Relaxed surfaces of HgTi2Te2O (P4/mmm)

Miller indices refer to the conventional cell with roughly a = 4.1 Å, c = 8.8 Å. A slab's termination, or an adsorbate's site, needn't be the most stable one. Unless it was free, the lattice is the bulk crystal's, which may come from another functional.

A (001) slab (8 Hg, 8 O, 16 Te and 16 Ti atoms), relaxed in r2SCAN with the first 20 atoms held:
48
Lattice="8.1092 0 0 0 8.1092 0 0 0 30.3414" pbc="T T F"
Ti 1.995 0 11.891
Ti 6.114 0 11.891
Ti 0 1.995 11.891
O 2.027 2.027 11.891
O 6.082 2.027 11.891
Ti 4.055 2.06 11.891
Ti 2.06 4.055 11.891
Ti 6.049 4.055 11.891
Ti 4.055 6.049 11.891
Ti 0 6.114 11.891
O 2.027 6.082 11.891
O 6.082 6.082 11.891
Te 0 0 13.91
Te 4.055 0 13.87
Te 0 4.055 13.87
Te 4.055 4.055 13.91
Hg 2.027 2.027 16.431
Hg 6.082 2.027 16.431
Hg 2.027 6.082 16.431
Hg 6.082 6.082 16.431
Hg 2.027 2.027 7.315
Hg 6.082 2.027 7.315
Hg 2.027 6.082 7.315
Hg 6.082 6.082 7.315
Te 0 0 9.872
Te 4.055 0 9.912
Te 0 4.055 9.912
Te 4.055 4.055 9.872
Te 0 0 18.948
Te 4.055 4.055 18.948
Te 4.055 0 18.987
Te 0 4.055 18.987
Ti 1.995 0 20.967
Ti 6.114 0 20.967
Ti 0 1.995 20.967
O 2.027 2.027 20.959
O 6.082 2.027 20.959
Ti 4.055 2.059 20.967
Ti 2.059 4.055 20.967
Ti 6.05 4.055 20.967
Ti 0 6.114 20.967
O 2.027 6.082 20.959
Ti 4.055 6.05 20.967
O 6.082 6.082 20.959
Te 4.055 0 22.941
Te 0 4.055 22.941
Te 0 0 22.98
Te 4.055 4.055 22.98

A (001) slab (8 Hg, 8 O, 16 Te and 16 Ti atoms), relaxed in r2SCAN:
48
Lattice="8.1092 0 0 0 8.1092 0 0 0 32.8625" pbc="T T F"
Hg 2.025 6.082 7.353
Hg 6.084 6.082 7.353
Te 0 0.006 9.877
Te 4.055 0.005 9.915
Te 4.055 4.049 9.877
Te 0 4.05 9.915
Ti 1.995 0.001 11.893
Ti 6.114 0.001 11.893
Ti 0 1.995 11.9
O 2.027 2.028 11.903
O 6.082 2.028 11.903
Ti 4.055 2.061 11.9
Ti 2.059 4.055 11.893
Ti 6.05 4.055 11.893
Ti 0 6.114 11.884
O 2.027 6.083 11.892
Ti 4.055 6.051 11.885
O 6.082 6.083 11.892
Te 0 4.059 13.872
Te 4.055 4.061 13.911
Te 0 8.104 13.911
Te 4.055 8.106 13.872
Hg 2.027 2.028 16.422
Hg 6.082 2.028 16.422
Hg 2.027 6.081 16.44
Hg 6.082 6.081 16.44
Te 0 0.005 18.952
Te 4.055 0.003 18.99
Te 4.055 4.049 18.952
Te 0 4.05 18.991
Ti 0 1.995 20.978
O 2.027 2.027 20.97
O 6.082 2.027 20.97
Ti 4.055 2.058 20.978
Ti 2.059 4.055 20.97
Ti 6.05 4.055 20.97
Ti 4.055 6.049 20.962
Ti 0 6.114 20.963
O 2.027 6.081 20.96
O 6.082 6.081 20.96
Ti 1.995 8.108 20.97
Ti 6.114 8.108 20.97
Te 0 4.059 22.947
Te 4.055 8.104 22.947
Te 4.055 4.06 22.986
Te 0 8.103 22.986
Hg 2.025 2.027 25.51
Hg 6.084 2.027 25.51

A (312) slab (20 Hg, 20 O, 40 Te and 40 Ti atoms, net moment 1.7 μB), relaxed in r2SCAN:
120
Lattice="12.1749 0 0 4.0287 19.8754 0 0 0 27.0392" pbc="T T F"
Te 2.784 5.798 6.657
Te 11.084 15.704 6.787
Hg 12.8 11.26 7.549
O 10.657 0.891 7.601
Te 10.72 4.584 8.037
Te 6.711 14.538 7.998
Ti 5.252 9.527 8.086
Ti 1.161 4.508 8.193
Ti 9.338 14.512 8.25
Ti 13.486 19.68 8.427
O 4.045 8.288 8.564
Hg 10.285 8.361 8.582
Hg 5.93 18.187 8.846
O 12.211 18.278 8.751
Ti 11.012 2.015 9.024
Te 4.133 11.761 9.019
Ti 2.743 6.93 9.144
Te 1.6 2.121 9.186
Te 9.678 12.061 9.154
Ti 10.954 16.922 9.247
Te 7.951 1.797 9.331
Ti 6.961 12.151 9.287
O 1.388 5.536 9.783
Hg 7.47 5.565 9.928
Hg 3.353 15.472 9.874
O 9.523 15.494 9.853
Te 6.994 9.394 10.099
Te 13.423 8.958 10.4
Ti 4.042 9.129 10.433
Te 9.322 18.862 10.498
Te 15.032 19.178 10.519
Ti 12.169 4.182 10.603
Ti 12.09 19.033 10.65
Hg 13.033 12.86 10.677
Ti 8.134 14.183 10.653
O 10.847 2.731 10.993
O 6.779 12.749 11.097
Hg 4.773 2.839 11.171
Te 4.235 6.543 11.49
Ti 9.476 1.363 11.626
Ti 1.411 6.399 11.618
Ti 5.411 11.329 11.624
Te 12.319 16.441 11.645
Te 10.677 6.226 11.712
Ti 9.517 16.337 11.703
Te 6.607 16.156 11.813
Hg 10.098 9.891 12.237
O 4.065 9.97 12.243
Hg 2.039 0.011 12.354
O 8.108 0.031 12.401
Te 1.559 3.746 12.838
Ti 10.784 3.497 12.851
Ti 2.7 8.577 12.875
Te 9.632 13.68 12.911
Te 7.987 3.422 12.973
Te 3.909 13.375 12.981
Ti 6.712 13.478 12.971
Ti 10.78 18.531 13.05
Hg 7.455 7.209 13.35
O 13.535 7.177 13.468
O 9.442 17.102 13.571
Hg 15.522 17.07 13.69
Ti 12.198 5.747 13.989
Te 10.962 0.982 14.066
Te 13.345 10.598 14.129
Ti 4.09 10.801 14.068
Te 6.894 10.904 14.058
Te 5.214 0.657 14.201
Ti 8.164 0.907 14.188
Ti 8.102 15.701 14.164
O 10.841 4.372 14.638
Hg 4.734 4.392 14.685
O 6.737 14.309 14.796
Hg 12.879 14.388 14.802
Te 4.195 8.122 15.226
Ti 13.461 7.942 15.336
Te 12.3 18.053 15.328
Ti 9.473 3.041 15.413
Te 10.658 7.838 15.395
Ti 5.391 12.95 15.415
Ti 9.391 17.879 15.421
Te 6.567 17.736 15.549
Hg 2.001 1.564 15.868
O 4.023 11.53 15.942
O 8.101 1.673 16.046
Ti 6.779 0.221 16.436
Ti 10.888 5.246 16.389
Ti 2.669 10.096 16.387
Hg 9.944 11.419 16.362
Te 7.945 5.101 16.52
Te 1.481 5.417 16.541
Ti 6.761 15.15 16.606
Te 9.554 15.32 16.639
Te 3.808 14.885 16.94
Hg 15.507 18.714 17.112
Hg 7.449 8.807 17.165
O 13.455 8.785 17.186
O 9.414 18.742 17.256
Te 10.998 2.606 17.708
Ti 12.023 7.356 17.792
Ti 3.841 12.128 17.752
Te 5.174 2.283 17.853
Te 13.3 12.217 17.885
Ti 8.059 17.349 17.895
Ti 7.936 2.389 18.015
Te 6.669 12.518 18.02
Hg 4.872 6.092 18.194
O 10.766 6 18.289
Hg 12.693 15.917 18.457
O 6.757 15.991 18.476
Ti 9.492 4.599 18.612
Ti 13.639 9.766 18.789
Ti 9.642 19.771 18.847
Te 4.092 9.741 19.041
Ti 5.55 14.752 18.953
Te 12.257 19.694 19.002
O 8.291 3.513 19.438
Hg 10.177 13.018 19.49
Te 11.894 8.574 20.253
Te 8.019 18.481 20.382

A (103) slab (20 Hg, 20 O, 40 Te and 40 Ti atoms), relaxed in r2SCAN with the first 40 atoms held:
120
Lattice="8.1092 0 0 0 30.3595 0 0 0 27.6391" pbc="T T F"
Te 0 4.225 12.201
Te 4.055 4.249 12.234
Te 0 19.429 12.234
Te 4.055 19.404 12.201
Ti 0 7.031 12.626
O 2.027 7.057 12.607
Ti 4.055 7.083 12.587
O 6.082 7.057 12.607
O 2.027 22.237 12.607
Ti 4.055 22.211 12.626
O 6.082 22.237 12.607
Ti 0 22.263 12.587
Te 0 9.866 12.98
Te 4.055 9.89 13.012
Te 4.055 25.046 12.98
Te 0 25.07 13.012
Ti 1.995 5.433 13.82
Ti 6.114 5.433 13.82
Hg 2.027 13.023 13.82
Hg 6.082 13.023 13.82
Ti 2.06 20.613 13.82
Ti 6.049 20.613 13.82
Hg 2.027 28.202 13.82
Hg 6.082 28.202 13.82
Te 4.055 0.976 14.627
Te 0 16.155 14.627
Te 0 1 14.659
Te 4.055 16.18 14.659
Ti 0 3.834 15.013
O 2.027 3.808 15.032
O 6.082 3.808 15.032
O 2.027 18.988 15.032
Ti 4.055 19.014 15.013
O 6.082 18.988 15.032
Ti 4.055 3.782 15.052
Ti 0 18.962 15.052
Te 0 6.641 15.438
Te 4.055 6.617 15.405
Te 0 21.797 15.405
Te 4.055 21.821 15.438
Te 0 10.979 7.379
Te 4.055 11.014 7.448
Te 0 26.194 7.448
Te 4.055 26.159 7.379
Hg 2.275 3.634 9.12
Hg 5.834 3.634 9.12
Ti 1.964 11.898 9.074
Ti 6.145 11.898 9.074
Hg 1.779 18.813 9.12
Hg 6.33 18.813 9.12
Ti 2.091 27.077 9.074
Ti 6.018 27.077 9.074
Te 0 7.499 9.8
Te 4.055 7.486 9.763
Te 0 22.666 9.763
Te 4.055 22.679 9.8
Ti 0 10.315 10.188
O 2.029 10.329 10.194
Ti 4.055 10.284 10.213
O 6.08 10.329 10.194
Ti 0 25.464 10.213
O 2.025 25.509 10.194
Ti 4.055 25.495 10.188
O 6.084 25.509 10.194
Te 0 13.207 10.505
Te 4.055 13.154 10.456
Te 0 28.334 10.456
Te 4.055 28.386 10.505
Hg 1.938 1.062 11.347
Hg 6.171 1.062 11.347
Hg 2.117 16.242 11.347
Hg 5.992 16.242 11.347
Ti 2.053 8.664 11.398
Ti 6.056 8.664 11.398
Ti 2.001 23.844 11.398
Ti 6.108 23.844 11.398
Ti 2.04 2.182 16.251
Ti 6.069 2.182 16.251
Ti 2.014 17.362 16.251
Ti 6.095 17.362 16.251
Hg 1.98 9.72 16.36
Hg 6.129 9.72 16.36
Hg 2.074 24.9 16.36
Hg 6.035 24.9 16.36
Te 0 12.91 16.954
Te 4.055 12.887 16.963
Te 0 28.066 16.963
Te 4.055 28.089 16.954
Ti 4.055 0.605 17.409
Ti 0 15.784 17.409
Ti 0 0.522 17.471
O 2.038 0.542 17.452
O 6.072 0.542 17.452
O 2.017 15.722 17.452
Ti 4.055 15.702 17.471
O 6.092 15.722 17.452
Te 0 3.362 17.846
Te 4.055 18.542 17.846
Te 4.055 3.381 17.87
Te 0 18.561 17.87
Hg 2.279 7.133 18.552
Hg 5.83 7.133 18.552
Ti 2.024 14.028 18.611
Ti 6.086 14.028 18.611
Hg 1.776 22.313 18.552
Hg 6.333 22.313 18.552
Ti 2.031 29.208 18.611
Ti 6.078 29.208 18.611
O 2.04 12.362 19.737
O 6.069 12.362 19.737
Ti 0 12.47 19.657
Ti 4.055 12.466 19.659
O 2.014 27.542 19.737
O 6.095 27.542 19.737
Ti 0 27.646 19.659
Ti 4.055 27.65 19.657
Te 4.055 15.132 20.281
Te 0 15.152 20.262
Te 0 30.312 20.281
Te 4.055 30.331 20.262

A (102) slab (8 Hg, 8 O, 16 Te and 16 Ti atoms), relaxed in r2SCAN with the first 14 atoms held:
48
Lattice="8.1092 0 0 0 12.1749 0 0 0 26.8215" pbc="T T F"
Ti 2.06 9.474 11.886
Ti 6.049 9.474 11.886
Te 0 10.951 13.205
Te 4.055 10.981 13.232
Hg 2.027 2.037 13.399
Hg 6.082 2.037 13.399
Ti 0 8.102 13.423
O 2.027 8.124 13.399
Ti 4.055 8.146 13.374
O 6.082 8.124 13.399
Te 0 5.267 13.566
Te 4.055 5.297 13.593
Ti 1.995 6.774 14.911
Ti 6.114 6.774 14.911
Te 0 10.796 7.485
Te 4.055 10.843 7.54
Hg 2.198 6.963 7.587
Hg 5.911 6.963 7.587
Ti 1.962 12.106 8.91
Ti 6.147 12.106 8.91
Te 0 1.534 10.007
Te 4.055 1.475 9.962
Hg 2.125 4.709 10.296
Hg 5.984 4.709 10.296
Ti 0 10.832 10.366
O 2.029 10.844 10.368
Ti 4.055 10.816 10.394
O 6.08 10.844 10.368
Te 4.055 7.986 10.538
Te 0 8.001 10.564
Te 4.055 8.247 16.233
Te 0 8.271 16.265
Hg 2.002 11.546 16.338
Hg 6.107 11.546 16.338
O 2.017 5.417 16.422
Ti 4.055 5.399 16.442
O 6.093 5.417 16.422
Ti 0 5.458 16.373
Te 4.055 2.546 16.544
Te 0 2.565 16.534
Ti 2.026 4.013 17.912
Ti 6.083 4.013 17.912
Ti 0 2.717 19.266
Ti 4.055 2.716 19.266
Te 0 5.462 19.291
Te 4.055 5.45 19.312
O 2.043 2.624 19.372
O 6.067 2.624 19.372

A (312) slab (20 Hg, 20 O, 40 Te and 40 Ti atoms), relaxed in r2SCAN with the first 48 atoms held:
120
Lattice="12.1749 0 0 4.0287 19.8754 0 0 0 26.5014" pbc="T T F"
O 4.051 8.277 11.052
Hg 10.138 8.277 11.052
Hg 6.065 18.215 11.052
O 12.153 18.215 11.052
Te 1.506 2.08 11.601
Te 9.608 12.018 11.601
Te 7.998 1.751 11.748
Ti 10.846 1.95 11.659
Ti 2.701 6.91 11.698
Te 3.925 11.689 11.748
Ti 6.773 11.888 11.659
Ti 10.802 16.848 11.698
O 1.35 5.516 12.286
Hg 7.438 5.516 12.286
Hg 3.365 15.454 12.286
O 9.452 15.454 12.286
Te 6.877 9.282 12.824
Te 14.979 19.219 12.824
Ti 12.175 4.122 12.873
Ti 4.029 9.082 12.913
Ti 8.102 14.06 12.873
Ti 12.131 19.02 12.913
Te 13.369 8.952 12.971
Te 9.296 18.89 12.971
Hg 4.737 2.755 13.52
O 10.825 2.755 13.52
O 6.751 12.693 13.52
Hg 12.839 12.693 13.52
Ti 1.372 6.366 14.127
Te 4.207 6.496 14.068
Ti 9.474 16.303 14.127
Te 12.309 16.434 14.068
Ti 9.474 1.388 14.166
Te 10.699 6.166 14.216
Ti 5.401 11.326 14.166
Te 6.625 16.104 14.216
O 4.051 9.932 14.754
Hg 10.138 9.932 14.754
Hg 6.065 19.869 14.754
O 12.153 19.869 14.754
Te 1.476 3.759 15.291
Ti 2.701 8.538 15.341
Te 9.578 13.697 15.291
Ti 10.802 18.476 15.341
Te 7.968 3.43 15.439
Ti 10.803 3.56 15.38
Te 3.895 13.367 15.439
Ti 6.73 13.498 15.38
Te 12.362 1.28 6.729
Te 8.289 11.217 6.729
O 3.852 6.421 7.564
Hg 10.041 6.788 7.597
O 11.954 16.359 7.564
Hg 5.968 16.725 7.597
Te 7.998 0.173 8.06
Te 3.925 10.11 8.06
Ti 10.631 0.091 8.218
Ti 6.558 10.029 8.218
Ti 2.615 5.22 8.267
Ti 10.716 15.158 8.267
O 1.365 3.839 8.633
O 9.467 13.777 8.633
Hg 7.406 3.922 8.767
Hg 3.333 13.86 8.767
Ti 4.165 7.49 8.981
Ti 12.267 17.427 8.981
Ti 12.282 2.503 9.188
Te 6.937 7.618 9.202
Ti 8.209 12.44 9.188
Te 15.039 17.556 9.202
Te 13.365 7.271 9.306
Te 9.291 17.208 9.306
O 10.846 1.088 9.806
O 6.773 11.026 9.806
Hg 4.731 1.126 9.909
Hg 12.833 11.064 9.909
Te 10.685 4.475 10.431
Te 4.186 4.838 10.425
Te 6.612 14.413 10.431
Te 12.288 14.776 10.425
Ti 1.316 4.669 10.513
Ti 9.417 14.607 10.513
Ti 5.347 9.665 10.586
Ti 13.449 19.603 10.586
Hg 7.436 7.154 15.904
Hg 15.538 17.092 15.904
O 13.525 7.175 15.986
O 9.452 17.113 15.986
Ti 8.119 0.846 16.55
Ti 12.177 5.769 16.52
Ti 4.046 10.783 16.55
Ti 8.104 15.706 16.52
Te 10.92 1.011 16.643
Te 6.847 10.949 16.643
Te 5.163 0.578 16.8
Te 13.265 10.516 16.8
Hg 4.688 4.371 17.182
Hg 12.79 14.309 17.182
O 10.783 4.436 17.266
O 6.71 14.374 17.266
Ti 9.392 3.044 17.841
Ti 13.346 7.84 17.793
Ti 5.318 12.982 17.841
Ti 9.273 17.777 17.793
Te 10.607 7.891 17.97
Te 3.998 8.168 17.981
Te 6.534 17.829 17.97
Te 12.1 18.106 17.981
Hg 2.078 1.823 18.331
Hg 10.18 11.761 18.331
O 8.061 1.709 18.396
O 3.988 11.647 18.396
Ti 6.852 0.442 18.861
Ti 10.979 5.446 18.875
Ti 2.779 10.38 18.861
Ti 6.906 15.383 18.875
Te 1.427 5.451 19.137
Te 9.529 15.389 19.137
Te 9.313 4.163 20.357
Te 5.24 14.1 20.357

A (102) slab (8 Hg, 8 O, 16 Te and 16 Ti atoms), relaxed in r2SCAN with the first 14 atoms held:
48
Lattice="8.1092 0 0 0 12.1749 0 0 0 26.6545" pbc="T T F"
Ti 2.06 4.073 11.911
Ti 6.049 4.073 11.911
Te 0 5.549 13.229
Te 4.055 5.579 13.256
Ti 0 2.701 13.447
O 2.027 2.723 13.423
Ti 4.055 2.744 13.399
O 6.082 2.723 13.423
Hg 2.027 8.81 13.423
Hg 6.082 8.81 13.423
Te 0 12.041 13.59
Te 4.055 12.071 13.617
Ti 1.995 1.373 14.935
Ti 6.114 1.373 14.935
O 2.012 8.166 7.404
O 6.097 8.166 7.404
Te 0 5.337 7.509
Te 4.055 5.328 7.529
Ti 0 8.079 7.508
Ti 4.055 8.079 7.509
Hg 1.748 1.247 7.685
Hg 6.361 1.247 7.685
Ti 2.028 6.803 8.883
Ti 6.081 6.803 8.883
Te 0 8.294 10.231
Te 4.055 8.273 10.242
Ti 0 5.441 10.373
O 2.038 5.422 10.395
Ti 4.055 5.383 10.441
O 6.071 5.422 10.395
Hg 2.072 11.489 10.383
Hg 6.037 11.489 10.383
Te 0 2.594 10.599
Te 4.055 2.569 10.555
Te 4.055 2.839 16.261
Te 0 2.857 16.298
Hg 1.95 6.243 16.274
Hg 6.159 6.243 16.274
Ti 0 0.025 16.42
Ti 4.055 0.003 16.448
O 2.025 12.164 16.445
O 6.084 12.164 16.445
Te 4.055 9.292 16.731
Te 0 9.347 16.774
Ti 2.088 10.861 17.866
Ti 6.021 10.861 17.866
Te 0 12.063 19.278
Te 4.055 12.107 19.334

A (101) slab (12 Hg, 12 O, 24 Te and 24 Ti atoms, net moment 0.5 μB), relaxed in r2SCAN with the first 32 atoms held:
72
Lattice="8.1092 0 0 0 19.8905 0 0 0 25.8665" pbc="T T F"
Ti 0 7.479 11.052
O 2.027 7.466 11.082
Ti 4.055 7.452 11.112
O 6.082 7.466 11.082
Ti 0 17.398 11.112
O 2.027 17.411 11.082
Ti 4.055 17.424 11.052
O 6.082 17.411 11.082
Te 0 4.832 12.126
Te 4.055 4.795 12.11
Te 0 14.74 12.11
Te 4.055 14.777 12.126
Hg 2.027 1.667 12.933
Hg 6.082 1.667 12.933
Ti 2.06 6.639 12.933
Ti 6.049 6.639 12.933
Hg 2.027 11.612 12.933
Hg 6.082 11.612 12.933
Ti 1.995 16.585 12.933
Ti 6.114 16.585 12.933
Te 0 8.446 13.74
Te 4.055 18.392 13.74
Te 4.055 8.483 13.757
Te 0 18.429 13.757
Ti 0 5.799 14.814
O 2.027 5.813 14.784
Ti 4.055 5.826 14.755
O 6.082 5.813 14.784
Ti 4.055 15.745 14.814
Ti 0 15.771 14.755
O 2.027 15.758 14.784
O 6.082 15.758 14.784
O 2.037 19.131 7.395
O 6.072 19.131 7.395
Ti 0 19.078 7.526
Ti 4.055 19.081 7.524
Te 0 6.608 8.306
Te 4.055 6.653 8.371
Te 0 16.461 8.37
Te 4.055 16.467 8.35
Hg 2.002 3.411 9.243
Hg 6.108 3.411 9.243
Ti 2.027 18.278 9.219
Ti 6.082 18.278 9.219
Ti 1.965 8.262 9.32
Ti 6.144 8.262 9.32
Hg 2.124 13.178 9.44
Hg 5.985 13.178 9.44
Te 4.055 10.036 9.882
Te 0 10.116 9.893
Te 0 0.203 10.067
Te 4.055 0.216 10.053
Te 0 13.075 15.799
Te 4.055 13.063 15.813
Te 0 3.163 15.973
Te 4.055 3.242 15.985
Hg 2.124 0.101 16.427
Hg 5.985 0.101 16.427
Ti 1.965 5.017 16.546
Ti 6.144 5.017 16.546
Hg 2.002 9.867 16.623
Hg 6.108 9.867 16.623
Ti 2.027 14.891 16.647
Ti 6.082 14.891 16.647
Te 4.055 6.626 17.496
Te 0 16.708 17.496
Te 4.055 16.702 17.516
Te 0 6.671 17.561
Ti 0 14.091 18.341
Ti 4.055 14.088 18.343
O 2.037 14.038 18.471
O 6.072 14.038 18.471

A (101) slab (12 Hg, 12 O, 24 Te and 24 Ti atoms), relaxed in r2SCAN with the first 24 atoms held:
72
Lattice="8.1092 0 0 0 19.8905 0 0 0 24.8089" pbc="T T F"
Te 0 4.832 11.069
Te 4.055 4.795 11.052
Te 0 14.74 11.052
Te 4.055 14.777 11.069
Hg 2.027 1.667 11.876
Hg 6.082 1.667 11.876
Ti 2.06 6.639 11.876
Ti 6.049 6.639 11.876
Hg 2.027 11.612 11.876
Hg 6.082 11.612 11.876
Ti 1.995 16.585 11.876
Ti 6.114 16.585 11.876
Te 0 8.446 12.683
Te 4.055 8.483 12.699
Te 0 18.429 12.699
Te 4.055 18.392 12.683
O 2.027 5.813 13.727
Ti 4.055 5.826 13.697
O 6.082 5.813 13.727
Ti 0 15.771 13.697
O 2.027 15.758 13.727
O 6.082 15.758 13.727
Ti 0 5.799 13.757
Ti 4.055 15.745 13.757
Te 0 6.607 7.265
Te 4.055 6.646 7.304
Te 0 16.591 7.304
Te 4.055 16.552 7.265
Hg 1.948 3.302 8.318
Hg 6.161 3.302 8.318
Ti 1.979 8.263 8.25
Ti 6.13 8.263 8.25
Hg 2.106 13.247 8.318
Hg 6.003 13.247 8.318
Ti 2.076 18.208 8.25
Ti 6.034 18.208 8.25
Te 0 0.105 8.8
Te 4.055 0.16 8.824
Te 0 10.106 8.824
Te 4.055 10.051 8.8
Ti 0 7.47 10.007
O 2.028 7.479 10.014
Ti 4.055 7.456 10.042
O 6.081 7.479 10.014
Ti 0 17.401 10.042
O 2.026 17.424 10.014
Ti 4.055 17.415 10.007
O 6.083 17.424 10.014
Te 0 3.108 14.718
Te 4.055 3.128 14.7
Te 0 13.073 14.7
Te 4.055 13.054 14.718
Hg 2.09 0.006 15.506
Hg 6.019 0.006 15.506
Hg 1.964 9.951 15.506
Hg 6.145 9.951 15.506
Ti 2.024 4.924 15.579
Ti 6.085 4.924 15.579
Ti 2.03 14.869 15.579
Ti 6.079 14.869 15.579
Te 4.055 6.729 16.449
Te 0 16.675 16.449
Te 0 6.721 16.476
Te 4.055 16.666 16.476
Ti 0 4.096 17.26
Ti 4.055 4.102 17.258
Ti 0 14.047 17.258
Ti 4.055 14.042 17.26
O 2.014 4.044 17.393
O 6.096 4.044 17.393
O 2.041 13.989 17.393
O 6.068 13.989 17.393
